Relaxed crystal structures

Cs2GaF5 (P4/mmm), relaxed in HSE06:
{"group": "P4/mmm", "cell": {"a": 6.651, "c": 4.007}, "sites": [["Cs", "2e", 0, 0.5, 0.5], ["Ga", "1a", 0, 0, 0], ["F", "1b", 0, 0, 0.5], ["F", "4j", 0.1989, 0.1989, 0]]}

Cs2HfF6 (Fm-3m), relaxed in HSE06:
{"group": "Fm-3m", "cell": {"a": 9.414}, "sites": [["Cs", "8c", 0.25, 0.25, 0.25], ["Hf", "4a", 0, 0, 0], ["F", "24e", 0.2125, 0, 0]]}

Cs2KGaF6 (Fm-3m), relaxed in HSE06:
{"group": "Fm-3m", "cell": {"a": 9.063}, "sites": [["Cs", "8c", 0.25, 0.25, 0.25], ["K", "4b", 0.5, 0.5, 0.5], ["Ga", "4a", 0, 0, 0], ["F", "24e", 0.2108, 0, 0]]}
